Relaxed crystal structures

Eu3In2P4 (Pnnm), relaxed in r2SCAN+rVV10:
{"group": "Pnnm", "cell": {"a": 6.55, "b": 15.945, "c": 4.271}, "sites": [["Eu", "2a", 0, 0, 0], ["Eu", "4g", 0.2901, 0.1974, 0], ["In", "4g", 0.1425, 0.4114, 0], ["P", "4g", 0.2299, 0.8298, 0], ["P", "4g", 0.2471, 0.5692, 0]]}

Eu3Al2P4 (C2/c), relaxed in r2SCAN+rVV10:
{"group": "C2/c", "cell": {"a": 12.874, "b": 9.987, "c": 6.493, "beta": 89.87}, "sites": [["Eu", "8f", 0.1199, 0.129, 0.5336], ["Eu", "4e", 0, 0.4024, 0.25], ["Al", "8f", 0.2952, 0.1245, 0.0855], ["P", "8f", 0.115, 0.1746, 0.0254], ["P", "8f", 0.3417, 0.0835, 0.4321]]}

Ca3Lu2P4 (C2/m), relaxed in r2SCAN+rVV10:
{"group": "I2/m", "cell": {"a": 9.028, "b": 5.595, "c": 9.286, "beta": 90.59}, "sites": [["Ca", "2b", 0, 0.5, 0], ["Ca", "4i", 0.3241, 0, 0.1129], ["Lu", "4i", 0.8842, 0, 0.3353], ["P", "4i", 0.1937, 0, 0.3941], ["P", "4i", 0.3845, 0, 0.7909]]}

Sc3Zr2P4 (C2/m), relaxed in r2SCAN+rVV10:
{"group": "I2/m", "cell": {"a": 8.265, "b": 5.219, "c": 8.32, "beta": 90.01}, "sites": [["Sc", "2b", 0, 0.5, 0], ["Sc", "4i", 0.3062, 0, 0.1046], ["Zr", "4i", 0.8905, 0, 0.3128], ["P", "4i", 0.2022, 0, 0.3974], ["P", "4i", 0.4017, 0, 0.7989]]}

Ca2Lu3P4 (R-3m), relaxed in r2SCAN+rVV10:
{"group": "R-3m", "cell": {"a": 3.965, "c": 49.01}, "sites": [["Lu", "3a", 0, 0, 0], ["Lu", "6c", 0, 0, 0.3975], ["Ca", "6c", 0, 0, 0.2059], ["P", "6c", 0, 0, 0.096], ["P", "6c", 0, 0, 0.3013]]}

Li2Lu3P4 (R-3m), relaxed in r2SCAN+rVV10:
{"group": "R-3m", "cell": {"a": 3.919, "c": 39.048}, "sites": [["Lu", "3a", 0, 0, 0], ["Lu", "6c", 0, 0, 0.4157], ["Li", "6c", 0, 0, 0.1871], ["P", "6c", 0, 0, 0.1208], ["P", "6c", 0, 0, 0.2931]]}

Li2Th3P4 (R-3m), relaxed in r2SCAN+rVV10:
{"group": "R-3m", "cell": {"a": 4.155, "c": 40.698}, "sites": [["Th", "3a", 0, 0, 0], ["Th", "6c", 0, 0, 0.4166], ["Li", "6c", 0, 0, 0.1865], ["P", "6c", 0, 0, 0.1232], ["P", "6c", 0, 0, 0.2915]]}

Lu3Y2P4 (R-3m), relaxed in r2SCAN+rVV10:
{"group": "R-3m", "cell": {"a": 3.91, "c": 47.009}, "sites": [["Lu", "3a", 0, 0, 0], ["Lu", "6c", 0, 0, 0.3991], ["Y", "6c", 0, 0, 0.2003], ["P", "6c", 0, 0, 0.1005], ["P", "6c", 0, 0, 0.2999]]}

Lu2Y3P4 (R-3m), relaxed in r2SCAN+rVV10:
{"group": "R-3m", "cell": {"a": 3.951, "c": 47.087}, "sites": [["Y", "3a", 0, 0, 0], ["Y", "6c", 0, 0, 0.4018], ["Lu", "6c", 0, 0, 0.1979], ["P", "6c", 0, 0, 0.1055], ["P", "6c", 0, 0, 0.2984]]}

Y3Th2P4 (P-3m1), relaxed in r2SCAN+rVV10:
{"group": "P-3m1", "cell": {"a": 3.993, "c": 16.246}, "sites": [["Y", "1a", 0, 0, 0], ["P", "2d", "1/3", "2/3", 0.1008], ["Y", "2d", "2/3", "1/3", 0.1985], ["P", "2c", 0, 0, 0.303], ["Th", "2d", "1/3", "2/3", 0.4082]]}

Y3Th2P4 (R-3m), relaxed in r2SCAN+rVV10:
{"group": "R-3m", "cell": {"a": 3.978, "c": 49.243}, "sites": [["Y", "3a", 0, 0, 0], ["Y", "6c", 0, 0, 0.3992], ["Th", "6c", 0, 0, 0.198], ["P", "6c", 0, 0, 0.1001], ["P", "6c", 0, 0, 0.3]]}

Lu3Y2P4 (R-3m), relaxed in PBE:
{"group": "R-3m", "cell": {"a": 3.926, "c": 47.121}, "sites": [["Lu", "3a", 0, 0, 0], ["Lu", "6c", 0, 0, 0.3993], ["Y", "6c", 0, 0, 0.2003], ["P", "6c", 0, 0, 0.1008], ["P", "6c", 0, 0, 0.2998]]}

Lu3Y2P4 (P-3m1), relaxed in PBE:
{"group": "P-3m1", "cell": {"a": 3.92, "c": 15.876}, "sites": [["Lu", "1a", 0, 0, 0], ["P", "2d", "1/3", "2/3", 0.0999], ["Lu", "2d", "2/3", "1/3", 0.1967], ["P", "2c", 0, 0, 0.3001], ["Y", "2d", "1/3", "2/3", 0.3976]]}

La2Lu3P4 (R-3m), relaxed in PBE:
{"group": "R-3m", "cell": {"a": 3.996, "c": 49.146}, "sites": [["Lu", "3a", 0, 0, 0], ["Lu", "6c", 0, 0, 0.3957], ["La", "6c", 0, 0, 0.2042], ["P", "6c", 0, 0, 0.095], ["P", "6c", 0, 0, 0.3016]]}

Gd2Y3P4 (R-3m), relaxed in r2SCAN+rVV10:
{"group": "R-3m", "cell": {"a": 3.991, "c": 48.655}, "sites": [["Y", "3a", 0, 0, 0], ["Y", "6c", 0, 0, 0.3995], ["Gd", "6c", 0, 0, 0.2005], ["P", "6c", 0, 0, 0.1012], ["P", "6c", 0, 0, 0.2997]]}

Gd2Lu3P4 (R-3m), relaxed in r2SCAN+rVV10:
{"group": "R-3m", "cell": {"a": 3.908, "c": 47.804}, "sites": [["Lu", "3a", 0, 0, 0], ["Lu", "6c", 0, 0, 0.3984], ["Gd", "6c", 0, 0, 0.2012], ["P", "6c", 0, 0, 0.099], ["P", "6c", 0, 0, 0.3004]]}

Lu3Y2P4 (R-3m), relaxed in PBE:
{"group": "R-3m", "cell": {"a": 3.917, "c": 94.591}, "sites": [["P", "3a", 0, 0, 0], ["Y", "6c", 0, 0, 0.3499], ["Y", "6c", 0, 0, 0.0496], ["P", "6c", 0, 0, 0.3991], ["Lu", "6c", 0, 0, 0.2501], ["P", "6c", 0, 0, 0.0994], ["Lu", "6c", 0, 0, 0.4497], ["P", "6c", 0, 0, 0.2003], ["Lu", "6c", 0, 0, 0.1499], ["P", "3b", 0, 0, 0.5]]}

Y3Cm2P4 (R-3m), relaxed in r2SCAN:
{"group": "R-3m", "cell": {"a": 4.009, "c": 49.029}, "sites": [["Y", "3a", 0, 0, 0], ["Y", "6c", 0, 0, 0.399], ["Cm", "6c", 0, 0, 0.2007], ["P", "6c", 0, 0, 0.1006], ["P", "6c", 0, 0, 0.2999]]}

Gd2Y3P4 (P-3m1), relaxed in r2SCAN+rVV10:
{"group": "P-3m1", "cell": {"a": 3.996, "c": 31.786}, "sites": [["Gd", "2d", "1/3", "2/3", 0.0498], ["Gd", "2d", "1/3", "2/3", 0.8582], ["Y", "2c", 0, 0, 0.346], ["Y", "2d", "1/3", "2/3", 0.2438], ["Y", "2d", "1/3", "2/3", 0.5514], ["P", "1a", 0, 0, 0], ["P", "1b", 0, 0, 0.5], ["P", "2c", 0, 0, 0.1902], ["P", "2d", "1/3", "2/3", 0.3969], ["P", "2d", "1/3", "2/3", 0.7063]]}

Gd2Y3P4 (P-3m1), relaxed in r2SCAN+rVV10:
{"group": "P-3m1", "cell": {"a": 4.002, "c": 15.848}, "sites": [["Y", "1a", 0, 0, 0], ["P", "2d", "1/3", "2/3", 0.1033], ["Y", "2d", "2/3", "1/3", 0.2036], ["P", "2c", 0, 0, 0.3105], ["Gd", "2d", "1/3", "2/3", 0.4069]]}
